Relaxed surfaces of ZnSnSbAs (Cc)

Miller indices refer to the conventional cell with roughly a = 8.7 Å, b = 8.7 Å, c = 7.5 Å, beta = 125.2°. A slab's termination, or an adsorbate's site, needn't be the most stable one. Unless it was free, the lattice is the bulk crystal's, which may come from another functional.

A (22-1) slab (8 As, 8 Sb, 8 Sn and 8 Zn atoms), relaxed in r2SCAN+rVV10 with the first 12 atoms held:
32
Lattice="6.0631 0 0 0.0201 12.126 0 0 0 26.2325" pbc="T T F"
As 2.197 1.521 11.376
As 5.09 4.553 11.52
Sb 5.409 10.607 11.521
Sb 2.208 7.576 11.685
Sn 0.674 3.035 12.904
Sn 3.578 0.004 13.026
Zn 3.888 6.067 13.029
Zn 0.687 9.099 13.203
As 5.239 7.589 14.408
Sb 2.367 4.549 14.553
As 2.068 10.621 14.551
Sb 5.23 1.518 14.717
Zn 0.833 8.993 8.24
As 5.205 7.349 8.312
As 2.531 10.598 8.251
Sb 1.897 3.858 8.444
Sb 0.05 1.884 9.101
Sn 3.806 8.981 9.865
Zn 1.129 11.708 9.866
Sn 0.644 5.929 9.98
Zn 3.854 2.966 10.098
Sn 3.731 9.144 15.995
Sn 0.61 6.127 16.059
Zn 0.859 12.038 16.116
Zn 3.618 3.017 16.194
As 2.067 1.579 17.484
As 5.258 4.378 17.482
Sb 5.493 10.493 17.773
Sb 1.983 7.831 17.879
Zn 3.716 6.011 18.051
Sn 4.387 0.845 18.4
Sn 0.463 2.809 19.329

A (110) slab (12 As, 12 Sb, 12 Sn and 12 Zn atoms), relaxed in r2SCAN+rVV10 with the first 24 atoms held:
48
Lattice="7.4175 0 0 -2.4777 11.0745 0 0 0 30.5598" pbc="T T F"
Sb 4.935 5.351 11.357
Sb -0.012 10.888 11.357
Zn 2.469 4.611 11.883
Zn 4.939 10.149 11.883
Sb 6.174 1.293 12.567
Sb 1.227 6.83 12.567
Zn 3.708 0.924 13.396
Zn -1.239 6.461 13.396
As 2.599 3.075 13.797
As 5.068 8.612 13.797
Sn 0.123 2.666 14.594
Sn 2.593 8.204 14.594
As 6.307 4.891 15.282
As 1.36 10.429 15.282
Sn 3.831 4.192 15.841
Sn -1.116 9.729 15.841
Sb -0.004 0.915 16.784
Sb 2.466 6.452 16.784
Zn 4.947 0.176 17.31
Zn -0.001 5.713 17.31
Sb 3.704 2.394 17.993
Sb -1.243 7.932 17.993
Zn 1.238 2.025 18.822
Zn 3.708 7.563 18.822
Sb 4.071 4.887 7.213
As 0.338 7.482 8.181
Zn 1.725 5.444 8.416
As 4.698 2.341 8.501
Zn 5.853 0.19 8.616
Sn 2.162 1.277 8.876
Sn 5.283 6.837 8.986
As 3.867 9.186 9.79
As 1.342 3.599 9.941
Sn 1.304 8.585 10.373
Sn 6.272 3.13 10.485
As 0.101 4.191 19.202
As 2.731 9.767 19.228
Sn 0.296 9.245 19.984
Sn 5.089 3.711 20.057
As 1.446 0.352 20.601
As 3.654 5.904 20.755
Sn 1.078 5.28 21.382
Sn 4.064 10.365 21.48
Zn 4.983 7.619 21.851
Zn 2.258 1.814 22.343
Sb 5.388 1.947 22.313
Sb 0.114 7.772 22.387
Sb 0.387 3.32 23.428

A (13-2) slab (10 As, 10 Sb, 10 Sn and 10 Zn atoms), relaxed in r2SCAN+rVV10 with the first 15 atoms held:
40
Lattice="7.4256 0 0 2.4505 13.3346 0 0 0 25.2442" pbc="T T F"
Sn 5.515 2.948 10.652
Sb 5.612 11.748 11.153
Sn 1.906 0.916 11.351
As 1.902 9.887 11.642
As 5.501 7.775 12.045
Zn 8.095 11.984 11.999
Zn 4.244 9.862 12.368
Sb 1.778 5.493 12.658
Sn 7.982 8.008 12.903
Sb 5.629 3.474 13.404
Sn 4.373 5.977 13.602
As 1.918 1.613 13.893
Zn 0.686 3.71 14.25
As 7.968 12.835 14.296
Zn 4.261 1.588 14.619
As 6.701 12.562 6.865
As 2.918 10.491 7.515
Sb 6.554 8.399 8.082
Zn 8.789 12.274 8.105
Zn 3.607 0.96 8.244
Sn 5.363 10.927 8.455
As 6.394 4.55 8.872
Sn 1.669 8.912 9.221
Zn 1.249 4.457 9.451
As 2.994 2.663 9.778
Sb 2.88 6.386 9.874
Zn 5.618 6.649 9.86
Sb 6.748 0.395 10.334
Sb 4.464 10.621 14.917
Sn 3.04 13.052 15.151
Sb 7.981 8.705 15.675
Zn 3.126 8.653 15.911
As 4.246 6.528 16.187
Zn 6.63 6.597 16.35
Sn 6.892 11.345 16.302
As 7.977 4.605 16.54
Sb 3.801 2.244 17.132
Sn 6.799 2.4 17.393
Sb 1.486 0.572 17.84
Sn 2.879 4.91 17.912

A (13-2) slab (10 As, 10 Sb, 10 Sn and 10 Zn atoms), relaxed in r2SCAN+rVV10 with the first 15 atoms held:
40
Lattice="7.4256 0 0 2.4505 13.3346 0 0 0 25.2442" pbc="T T F"
Sn 5.515 2.948 10.652
Sb 5.612 11.748 11.153
Sn 1.906 0.916 11.351
As 1.902 9.887 11.642
As 5.501 7.775 12.045
Zn 8.095 11.984 11.999
Zn 4.244 9.862 12.368
Sb 1.778 5.493 12.658
Sn 7.982 8.008 12.903
Sb 5.629 3.474 13.404
Sn 4.373 5.977 13.602
As 1.918 1.613 13.893
Zn 0.686 3.71 14.25
As 7.968 12.835 14.296
Zn 4.261 1.588 14.619
As 6.698 12.545 6.86
As 2.91 10.484 7.512
Sb 6.558 8.393 8.107
Zn 8.785 12.272 8.106
Zn 3.602 0.947 8.232
Sn 5.356 10.918 8.455
As 6.397 4.542 8.86
Sn 1.681 8.903 9.226
Zn 1.25 4.434 9.44
As 2.997 2.651 9.765
Sb 2.876 6.369 9.88
Zn 5.616 6.628 9.868
Sb 6.743 0.396 10.329
Sb 4.465 10.622 14.916
Sn 3.046 13.057 15.159
Sb 7.977 8.69 15.674
Zn 3.127 8.646 15.902
As 4.235 6.518 16.189
Zn 6.618 6.58 16.35
Sn 6.9 11.334 16.302
As 7.993 4.609 16.53
Sb 3.852 2.229 17.173
Sn 6.869 2.324 17.297
Sb 1.59 0.557 17.847
Sn 2.869 4.905 17.915

A (130) slab (8 As, 8 Sb, 8 Sn and 8 Zn atoms), relaxed in r2SCAN+rVV10 with the first 13 atoms held:
32
Lattice="7.4175 0 0 -0.0077 11.3539 0 0 0 24.5488" pbc="T T F"
Sn 2.593 3.034 10.291
Sb 3.697 7.66 10.501
Zn 1.23 6.94 11.052
Sb 2.466 0.448 11.377
Zn 7.409 10.902 11.487
As 1.36 4.659 11.96
Sn 6.301 3.778 12.116
As 0.121 8.637 12.433
Sn 5.062 7.898 12.938
Sb 6.174 1.17 13.147
Zn 3.708 0.45 13.699
Sb 4.935 5.312 14.024
Zn 2.469 4.412 14.133
As 2.26 11.087 7.29
Sb 1.565 2.324 7.678
Sn 0.312 9.571 8.209
Sb 0.453 6.831 8.378
Zn 6.645 2.137 8.814
Zn 5.561 6.246 9.344
Sn 3.665 10.292 9.442
As 6.114 11.18 9.362
As 5.135 3.832 9.737
As 3.682 9.499 14.508
Sn 1.242 8.436 14.878
As 2.623 2.122 15.08
Sn 0.123 1.44 15.603
Zn 6.716 4.869 15.953
Zn 5.43 9.696 16.044
Sb 1.619 5.956 16.14
Sb 0.308 10.241 16.906
Sn 3.635 3.2 17.298
As 6.281 2.944 17.355

A (13-1) slab (8 As, 8 Sb, 8 Sn and 8 Zn atoms), relaxed in r2SCAN+rVV10 with the first 12 atoms held:
32
Lattice="7.434 0 0 -0.0087 11.3324 0 0 0 24.5403" pbc="T T F"
Zn 6.19 8.547 10.675
As 1.113 7.894 10.918
Sn 7.311 1.41 11.236
Sb 2.479 0.445 11.663
Sn 1.113 5.392 11.738
Sb 3.715 4.405 12.109
Zn 2.473 9.264 12.431
As 4.83 8.628 12.714
Zn 3.718 2.073 13.32
As 6.075 1.42 13.564
Sn 4.83 6.268 13.882
Sb -0.002 5.304 14.308
As 2.672 10.2 7.338
As 3.773 3.114 7.869
Zn 0.506 10.67 7.999
Sb 5.267 6.961 8.643
Zn 1.705 3.533 8.808
Sn 3.512 0.793 9.041
Sn 2.841 8.125 8.955
Sb 6.012 10.939 9.563
Zn 4.736 4.583 9.662
As 7.183 3.818 10.083
Sn 6.073 10.259 14.464
Sb 1.354 9.435 14.817
Zn 7.298 2.803 15.154
As 2.197 2.066 15.292
Zn 1.697 6.935 15.413
As 3.831 6.253 16.33
Sn 3.907 3.62 16.376
Sn 2.196 11.274 16.927
Sb 5.094 10.809 17.09
Sb 6.016 2.17 17.446

A (001) slab (12 As, 12 Sb, 12 Sn and 12 Zn atoms), relaxed in r2SCAN+rVV10 with the first 28 atoms held:
48
Lattice="6.0631 0 0 -0.0007 12.1262 0 0 0 32.477" pbc="T T F"
Zn 0.846 0.844 11.691
Sn 3.578 3.879 11.691
Zn 0.845 6.907 11.691
Sn 3.577 9.942 11.691
Sb 5.229 2.185 13.203
As 2.196 5.526 13.211
Sb 5.229 8.248 13.203
As 2.196 11.589 13.211
Zn 3.709 0.665 14.723
Sn 0.674 3.996 14.723
Zn 3.708 6.728 14.723
Sn 0.673 10.059 14.723
Sb 2.367 2.344 16.234
As 5.089 5.377 16.243
Sb 2.367 8.408 16.234
As 5.089 11.44 16.243
Sn 0.556 0.837 17.754
Zn 3.887 3.865 17.754
Sn 0.556 6.9 17.754
Zn 3.887 9.928 17.754
As 5.238 2.484 19.274
Sb 2.208 5.207 19.266
As 5.238 8.547 19.274
Sb 2.207 11.27 19.266
Sn 3.715 0.954 20.786
Zn 0.687 3.686 20.786
Sn 3.715 7.017 20.786
Zn 0.687 9.75 20.786
Sb 1.535 12.004 6.965
As 5.74 1.858 7.083
Sn 3.716 0.892 8.539
Sn 4.495 7.853 8.788
Zn 1.138 10.211 8.845
Zn 0.37 3.263 8.903
Sb 5.345 5.401 10.051
As 2.179 8.371 10.085
As 2.177 2.302 10.199
Sb 5.326 11.411 10.196
As 2.148 2.333 22.297
Sb 5.293 5.335 22.26
As 2.082 8.354 22.387
Sb 5.283 11.347 22.409
Zn 0.406 1.25 23.606
Zn 1.157 6.405 23.616
Sn 2.759 10.611 23.64
Sn 3.613 3.83 23.942
As 1.687 4.889 25.421
Sb 5.876 2.918 25.518

A (310) slab (10 As, 10 Sb, 10 Sn and 10 Zn atoms), relaxed in r2SCAN+rVV10 with the first 16 atoms held:
40
Lattice="7.4175 0 0 2.4699 13.3303 0 0 0 25.4311" pbc="T T F"
Sb 2.466 7.58 10.747
Sn 3.831 5.133 10.806
Sb 6.174 9.424 11.249
Zn 7.417 7.12 11.529
As 2.599 11.553 11.648
Zn 3.708 9.425 12.157
As 3.837 0.486 12.265
Sn 7.54 11.504 12.542
Sb 7.413 2.523 13.001
Sn 1.361 0.075 13.06
Sb 3.704 4.367 13.504
Zn 4.947 2.062 13.783
As 7.546 6.495 13.902
Zn 1.238 4.367 14.411
As 3.837 8.759 14.519
Sn 5.07 6.446 14.796
As 5.043 8.678 7.078
As 8.705 10.838 7.599
Sb 4.886 12.93 8.212
Sn 2.747 8.89 8.306
Zn 5.774 6.904 8.431
Sb 6.171 1.201 8.591
Sn 6.253 10.526 8.644
As 2.708 3.35 9.264
Zn 2.489 12.298 9.287
Zn 3.763 1.176 9.872
As 6.376 5.398 10.13
Sn 7.656 2.982 10.175
Sb 7.526 10.86 15.304
Sn 8.73 8.306 15.405
Zn 4.966 10.586 15.547
Sb 3.899 12.882 15.873
Zn 8.764 13.031 16.108
As 5.108 1.757 16.219
As 1.566 3.561 16.707
Sn 2.858 1.379 17.643
Sb 5.402 6.06 17.587
Zn 2.027 5.672 17.676
Sn 6.547 3.36 17.805
Sb 7.823 7.641 18.081

A (010) slab (6 As, 6 Sb, 6 Sn and 6 Zn atoms), relaxed in r2SCAN+rVV10:
24
Lattice="7.4175 0 0 -2.4777 7.0089 0 0 0 25.2436" pbc="T T F"
Sb 2.611 0.828 6.889
As 5.08 4.49 7.142
Sn 2.792 3.411 7.79
Zn -2.097 6.843 7.766
Zn 3.518 0.165 9.319
Sn -1.155 3.691 9.349
Sb 6.066 0.899 9.375
As 1.279 4.685 9.471
As 2.48 1.099 11.36
Zn 2.412 3.566 11.398
Sn 0.018 0.224 11.727
Sb 4.881 4.42 11.697
Sn 3.727 0.224 13.517
Sb 1.172 4.42 13.546
Zn 6.121 3.566 13.846
As 6.189 1.099 13.883
As 4.988 4.685 15.773
Zn 7.227 0.165 15.925
Sb 2.357 0.899 15.868
Sn 2.554 3.691 15.895
Sn -0.916 3.411 17.454
Zn 1.611 6.843 17.477
As 1.371 4.49 18.101
Sb 6.319 0.828 18.354

A (11-1) slab (12 As, 12 Sb, 12 Sn and 12 Zn atoms), relaxed in r2SCAN+rVV10 with the first 24 atoms held:
48
Lattice="6.0631 0 0 0.0205 13.5663 0 0 0 30.5382" pbc="T T F"
Sb 5.23 3.09 11.882
Sb 2.208 9.873 11.882
Zn 3.709 5.13 12.559
Zn 0.688 11.914 12.559
As 2.048 0.311 13.085
As 5.09 7.094 13.085
Zn 0.846 2.341 13.759
Zn 3.888 9.124 13.759
As 2.197 4.318 14.312
As 5.239 11.101 14.312
Sn 0.674 6.356 15.002
Sn 3.716 13.139 15.002
Sb 5.389 1.664 15.8
Sb 2.368 8.447 15.8
Sn 3.578 3.698 16.466
Sn 0.557 10.482 16.466
Sb 5.23 5.809 17.302
Sb 2.209 12.592 17.302
Zn 0.668 1.066 17.979
Zn 3.709 7.849 17.979
As 2.049 3.03 18.505
As 5.09 9.813 18.505
Zn 0.846 5.059 19.178
Zn 3.888 11.843 19.178
As 2.378 11.235 7.403
As 4.932 3.973 7.619
Zn 0.755 9.695 8.005
Zn 4.248 5.994 8.63
Zn 1.33 13.082 8.632
As 2.395 1.726 8.77
As 5.134 8.317 8.927
Sn 0.595 3.534 9.486
Sn 3.66 10.482 9.561
Sb 5.426 12.559 10.345
Sb 2.286 5.665 10.351
Sn 3.553 1.022 11.019
Sn 0.568 7.749 11.066
As 5.16 0.254 19.722
As 2.334 6.96 19.799
Sn 0.744 9.014 20.417
Sn 3.574 2.24 20.469
Sb 2.121 11.43 21.113
Sb 5.566 4.11 21.23
Sn 3.562 6.22 22.189
Sn 0.081 13.308 22.175
Zn 3.861 10.091 22.37
Sb 1.485 2.356 22.515
Sb 5.542 8.267 22.843

A (010) slab (10 As, 10 Sb, 10 Sn and 10 Zn atoms), relaxed in r2SCAN+rVV10 with the first 16 atoms held:
40
Lattice="7.4175 0 0 -2.4777 7.0089 0 0 0 33.8046" pbc="T T F"
As 5.068 4.553 13.585
Zn 4.939 7.008 13.564
Sb 2.466 0.874 13.803
Sn 2.593 3.678 13.773
Sb 6.174 0.874 15.714
Sn -1.116 3.678 15.744
As 1.36 4.553 15.932
Zn 1.23 7.008 15.953
As 2.599 1.049 17.872
Zn 2.469 3.503 17.851
Sn 0.123 0.174 18.061
Sb 4.935 4.378 18.09
Sn 3.831 0.174 20.031
Sb 1.227 4.378 20.001
As 6.307 1.049 20.219
Zn 6.178 3.503 20.24
Sb 6.359 0.771 6.987
As 1.522 4.462 6.999
Sn -0.691 3.46 7.677
Zn 1.558 6.736 7.822
Zn 2.383 3.529 9.127
As 2.613 1.057 9.283
Sn 0.139 0.14 9.46
Sb 4.875 4.342 9.548
Sb 1.252 4.38 11.4
Sn 3.841 0.186 11.46
As 6.327 1.037 11.629
Zn -1.213 3.488 11.695
Zn -2.452 6.992 22.11
As 5.088 4.541 22.175
Sn 2.602 3.69 22.345
Sb 2.49 0.876 22.404
Sb 6.114 0.838 24.257
Sn -1.1 3.644 24.345
As 1.374 4.562 24.521
Zn 3.622 0.025 24.678
Zn 2.797 3.231 25.982
Sn -1.93 6.965 26.127
As 2.761 0.958 26.805
Sb 5.12 4.276 26.817

A (31-1) slab (12 As, 12 Sb, 12 Sn and 12 Zn atoms), relaxed in r2SCAN+rVV10 with the first 19 atoms held:
48
Lattice="7.4256 0 0 -0.0081 11.3375 0 0 0 30.0441" pbc="T T F"
Sb 6.741 2.516 12.314
Sn 0.569 9.057 12.435
As 5.514 9.881 12.77
Zn 6.74 4.955 13.306
As 4.397 5.679 13.369
Zn 5.649 0.721 13.892
Sb 3.166 1.533 14.228
Sn 4.385 8.118 14.367
Sb 1.79 8.997 14.962
Sn 3.052 4.201 15.082
As 0.571 5.025 15.417
Zn 1.798 0.099 15.954
As 6.881 0.823 16.017
Zn 0.698 7.202 16.54
Sb 5.641 8.014 16.875
Sn 6.869 3.262 17.015
Sb 4.274 4.141 17.609
Sn 5.527 10.682 17.73
As 3.055 0.168 18.065
Sn 3.146 8.424 7.231
As 0.52 8.236 7.374
As 6.717 4.126 7.934
Sb 5.329 11.214 8.521
Zn 1.38 3.645 8.836
Zn 0.238 10.139 8.895
Sn 6.854 6.557 9.067
Sb 4.202 7.305 9.621
Sn 5.624 2.406 9.687
As 3.187 3.359 10.295
Zn 4.379 9.808 10.541
As 1.936 10.502 10.681
Zn 3.127 5.621 11.278
Sb 0.651 6.393 11.605
Sn 1.882 1.567 11.737
Zn 4.307 6.572 18.57
As 1.993 7.372 18.574
Zn 3.309 2.314 19.272
Sb 0.782 3.151 19.528
Sn 1.95 9.727 19.739
Sn 0.788 5.861 20.295
Sb 6.728 10.721 20.297
As 5.734 6.657 20.632
Zn 6.261 1.978 20.739
Zn 5.178 8.89 21.314
As 4.119 2.384 21.662
Sn 4.194 4.927 21.723
Sb 2.868 9.211 22.404
Sb 2.074 6.478 22.78
